Relaxed structures: LiO

A uniaxial stress strained LiO along [1-100]. Positive strain is tensile. The atoms and the rest of the lattice relaxed, so that the only stress is the imposed one.

LiO (P-62m), relaxed in r2SCAN (VASP):
{"group": "P-62m", "cell": {"a": 5.303, "c": 3.952}, "sites": [["Li", "3f", 0, 0.3103, 0], ["Li", "3g", 0, 0.6445, 0.5], ["O", "2e", 0, 0, 0.3085], ["O", "4h", "1/3", "2/3", 0.193]]}

LiO (P-62m), relaxed in LDA (GPAW):
{"group": "P-62m", "cell": {"a": 5.287, "c": 3.887}, "sites": [["Li", "3f", 0, 0.3066, 0], ["Li", "3g", 0, 0.6402, 0.5], ["O", "2e", 0, 0, 0.3097], ["O", "4h", "1/3", "2/3", 0.1921]]}

LiO (P-62m), relaxed in optB88-vdW (SIESTA):
{"group": "P-62m", "cell": {"a": 5.393, "c": 4.008}, "sites": [["Li", "3f", 0, 0.3111, 0], ["Li", "3g", 0, 0.6452, 0.5], ["O", "2e", 0, 0, 0.3072], ["O", "4h", "1/3", "2/3", 0.1944]]}

LiO (P-62m), +1% uniaxial strain along [1-100], relaxed in r2SCAN (VASP):
{"group": "Amm2", "cell": {"a": 3.952, "b": 9.278, "c": 5.29}, "sites": [["Li", "2a", 0, 0, 0.3106], ["Li", "2b", 0.5, 0, 0.6455], ["Li", "4d", 0, 0.1554, 0.8448], ["Li", "4e", 0.5, 0.1775, 0.1765], ["O", "4c", 0.3083, 0, 0.0006], ["O", "8f", 0.193, 0.1667, 0.5]]}

LiO (P-62m), +1% uniaxial strain along [1-100], relaxed in PBEsol (VASP):
{"group": "Amm2", "cell": {"a": 3.934, "b": 9.315, "c": 5.31}, "sites": [["Li", "2a", 0, 0, 0.31], ["Li", "2b", 0.5, 0, 0.6433], ["Li", "4d", 0, 0.1548, 0.8457], ["Li", "4e", 0.5, 0.1783, 0.1784], ["O", "4c", 0.3088, 0, 0.0001], ["O", "8f", 0.1926, 0.1667, 0.4996]]}

LiO (P-62m), +1% uniaxial strain along [1-100], relaxed in LDA (GPAW):
{"group": "Amm2", "cell": {"a": 3.885, "b": 9.248, "c": 5.27}, "sites": [["Li", "2a", 0, 0, 0.3077], ["Li", "2b", 0.5, 0, 0.6405], ["Li", "4d", 0, 0.1535, 0.847], ["Li", "4e", 0.5, 0.1796, 0.1797], ["O", "4c", 0.3095, 0, 0], ["O", "8f", 0.1922, 0.1667, 0.4996]]}

LiO (P-62m), +1% uniaxial strain along [1-100], relaxed in optB88-vdW (SIESTA):
{"group": "Amm2", "cell": {"a": 4.008, "b": 9.435, "c": 5.378}, "sites": [["Li", "2a", 0, 0, 0.3118], ["Li", "2b", 0.5, 0, 0.6458], ["Li", "4d", 0, 0.1559, 0.8447], ["Li", "4e", 0.5, 0.1772, 0.1772], ["O", "4c", 0.3071, 0, 0.0002], ["O", "8f", 0.1944, 0.1667, 0.4996]]}

LiO (P-62m), +2% uniaxial strain along [1-100], relaxed in r2SCAN (VASP):
{"group": "Amm2", "cell": {"a": 3.951, "b": 9.37, "c": 5.275}, "sites": [["Li", "2a", 0, 0, 0.3107], ["Li", "2b", 0.5, 0, 0.6453], ["Li", "4d", 0, 0.1557, 0.8453], ["Li", "4e", 0.5, 0.1778, 0.1766], ["O", "4c", 0.3082, 0, 0.0008], ["O", "8f", 0.1931, 0.1667, 0.4997]]}

LiO (P-62m), +2% uniaxial strain along [1-100], relaxed in PBEsol (VASP):
{"group": "Amm2", "cell": {"a": 3.933, "b": 9.408, "c": 5.295}, "sites": [["Li", "2a", 0, 0, 0.3106], ["Li", "2b", 0.5, 0, 0.6437], ["Li", "4d", 0, 0.155, 0.8459], ["Li", "4e", 0.5, 0.178, 0.1785], ["O", "4c", 0.3086, 0, 0.0001], ["O", "8f", 0.1927, 0.1667, 0.4992]]}

LiO (P-62m), +2% uniaxial strain along [1-100], relaxed in LDA (GPAW):
{"group": "Amm2", "cell": {"a": 3.884, "b": 9.34, "c": 5.254}, "sites": [["Li", "2a", 0, 0, 0.3085], ["Li", "2b", 0.5, 0, 0.6408], ["Li", "4d", 0, 0.1537, 0.8474], ["Li", "4e", 0.5, 0.1795, 0.1795], ["O", "4c", 0.3093, 0, 0.0001], ["O", "8f", 0.1923, 0.1667, 0.4992]]}

LiO (P-62m), +2% uniaxial strain along [1-100], relaxed in optB88-vdW (SIESTA):
{"group": "Amm2", "cell": {"a": 4.008, "b": 9.528, "c": 5.362}, "sites": [["Li", "2a", 0, 0, 0.3127], ["Li", "2b", 0.5, 0, 0.6459], ["Li", "4d", 0, 0.1561, 0.8451], ["Li", "4e", 0.5, 0.1768, 0.1775], ["O", "4c", 0.307, 0, 0.0001], ["O", "8f", 0.1944, 0.1667, 0.499]]}

LiO (P-62m), +3% uniaxial strain along [1-100], relaxed in r2SCAN (VASP):
{"group": "Amm2", "cell": {"a": 3.951, "b": 9.461, "c": 5.261}, "sites": [["Li", "2a", 0, 0, 0.3116], ["Li", "2b", 0.5, 0, 0.6463], ["Li", "4d", 0, 0.1559, 0.8453], ["Li", "4e", 0.5, 0.1773, 0.176], ["O", "4c", 0.3081, 0, 0.001], ["O", "8f", 0.1932, 0.1667, 0.4994]]}

LiO (P-62m), +3% uniaxial strain along [1-100], relaxed in PBEsol (VASP):
{"group": "Amm2", "cell": {"a": 3.933, "b": 9.5, "c": 5.28}, "sites": [["Li", "2a", 0, 0, 0.3112], ["Li", "2b", 0.5, 0, 0.6441], ["Li", "4d", 0, 0.1552, 0.8461], ["Li", "4e", 0.5, 0.1778, 0.1785], ["O", "4c", 0.3085, 0, 0.0002], ["O", "8f", 0.1927, 0.1667, 0.4987]]}

LiO (P-62m), +3% uniaxial strain along [1-100], relaxed in LDA (GPAW):
{"group": "Amm2", "cell": {"a": 3.883, "b": 9.432, "c": 5.238}, "sites": [["Li", "2a", 0, 0, 0.3092], ["Li", "2b", 0.5, 0, 0.641], ["Li", "4d", 0, 0.1539, 0.8478], ["Li", "4e", 0.5, 0.1793, 0.1794], ["O", "4c", 0.3092, 0, 0.0001], ["O", "8f", 0.1924, 0.1668, 0.4988]]}

LiO (P-62m), +3% uniaxial strain along [1-100], relaxed in optB88-vdW (SIESTA):
{"group": "Amm2", "cell": {"a": 4.008, "b": 9.622, "c": 5.348}, "sites": [["Li", "2a", 0, 0, 0.3137], ["Li", "2b", 0.5, 0, 0.6465], ["Li", "4d", 0, 0.1564, 0.845], ["Li", "4e", 0.5, 0.1765, 0.1772], ["O", "4c", 0.3068, 0, 0.0003], ["O", "8f", 0.1944, 0.1667, 0.4987]]}

LiO (P-62m), +3% uniaxial strain along [1-100], other dimensions held, relaxed in r2SCAN (VASP):
{"group": "Amm2", "cell": {"a": 3.952, "b": 9.461, "c": 5.303}, "sites": [["Li", "2a", 0, 0, 0.311], ["Li", "2b", 0.5, 0, 0.646], ["Li", "4d", 0, 0.156, 0.8453], ["Li", "4e", 0.5, 0.1774, 0.1771], ["O", "4c", 0.3081, 0, 0.0005], ["O", "8f", 0.1931, 0.1667, 0.4993]]}

LiO (P-62m), +3% uniaxial strain along [1-100], other dimensions held, relaxed in PBEsol (VASP):
{"group": "Amm2", "cell": {"a": 3.934, "b": 9.5, "c": 5.325}, "sites": [["Li", "2a", 0, 0, 0.3112], ["Li", "2b", 0.5, 0, 0.6448], ["Li", "4d", 0, 0.1554, 0.8454], ["Li", "4e", 0.5, 0.1776, 0.1785], ["O", "4c", 0.3085, 0, 0.0001], ["O", "8f", 0.1927, 0.1667, 0.499]]}

LiO (P-62m), +3% uniaxial strain along [1-100], other dimensions held, relaxed in LDA (GPAW):
{"group": "Amm2", "cell": {"a": 3.887, "b": 9.432, "c": 5.287}, "sites": [["Li", "2a", 0, 0, 0.309], ["Li", "2b", 0.5, 0, 0.6419], ["Li", "4d", 0, 0.1542, 0.847], ["Li", "4e", 0.5, 0.1791, 0.1793], ["O", "4c", 0.3092, 0, 0.0001], ["O", "8f", 0.1923, 0.1667, 0.4991]]}

LiO (P-62m), +3% uniaxial strain along [1-100], other dimensions held, relaxed in optB88-vdW (SIESTA):
{"group": "Amm2", "cell": {"a": 4.009, "b": 9.622, "c": 5.393}, "sites": [["Li", "2a", 0, 0, 0.3138], ["Li", "2b", 0.5, 0, 0.647], ["Li", "4d", 0, 0.1564, 0.8445], ["Li", "4e", 0.5, 0.1764, 0.1776], ["O", "4c", 0.3067, 0, 0], ["O", "8f", 0.1945, 0.1667, 0.4988]]}
